Relaxed structures from a DFT study of the aqueous cleavage of the Si-Sb bond of SiH2(OH)-SbH2 (a cluster model of antimony-doped silicon) by water; 3 further explicit waters

They can include metastable forms and fragments. Learned potentials proposed many of the starting structures.

The reactants' complex (13 H, 5 O, 1 Sb and 1 Si atoms, singlet), relaxed in B3LYP-D4 in a continuum of water:
20
pbc="F F F"
O -1.722 -0.368 -0.373
Si -0.959 -1.417 -1.414
Sb 1.571 -1.672 -0.863
O -1.165 2.32 -0.525
O 1.33 0.304 2.33
O 1.457 2.048 0.22
O -1.243 -0.568 2.22
H -1.295 2.632 -1.434
H -1.585 -2.767 -1.336
H -1.204 -0.866 -2.77
H 1.737 -2.699 -2.236
H 1.968 -0.288 -1.803
H -1.437 1.371 -0.537
H 1.876 -0.45 2.056
H 0.525 2.18 -0.09
H 1.394 0.94 1.572
H 1.881 1.546 -0.493
H -1.569 -0.49 0.612
H -1.267 -1.476 2.559
H -0.295 -0.282 2.306

The products' complex (13 H, 5 O, 1 Sb and 1 Si atoms, singlet), relaxed in B3LYP-D4 in a continuum of water:
20
pbc="F F F"
O 0.737 -1.413 -2.001
Si -0.816 -1.711 -1.541
Sb 0.164 -0.678 2.652
O -1.719 1.585 -0.059
O -1.838 -0.45 -1.793
O 2.179 0.199 -0.325
O 0.78 2.588 -0.537
H -1.449 -0.107 2.496
H -0.838 -2.084 -0.104
H -1.288 -2.809 -2.409
H -0.375 -2.273 2.984
H 0.199 -0.278 4.323
H -1.69 1.208 0.836
H -0.82 1.978 -0.2
H 3.147 0.169 -0.378
H -1.815 0.31 -1.145
H 1.3 -0.847 -1.416
H 1.959 -0.082 0.584
H 0.831 2.908 -1.451
H 1.351 1.786 -0.515

An intermediate (13 H, 5 O, 1 Sb and 1 Si atoms, singlet), relaxed in B3LYP-D4 in a continuum of water:
20
pbc="F F F"
O -1.705 -0.677 -0.07
Si -1.703 0.417 -1.315
Sb -0.138 1.677 2.592
O 1.875 -0.616 0.98
O -0.342 1.363 -1.309
O 2.261 0.448 -1.322
O 0.292 -2.53 0.347
H -1.685 -0.292 0.832
H -1.657 -0.369 -2.559
H -2.898 1.281 -1.209
H -0.423 2.674 1.198
H -1.623 0.828 2.287
H 1.268 -1.425 0.786
H 0.046 -3.126 1.071
H -0.215 1.914 -0.508
H 1.288 0.075 1.479
H 1.342 0.764 -1.492
H 2.441 -0.214 -2.009
H -0.513 -1.991 0.16
H 2.088 -0.201 0.06
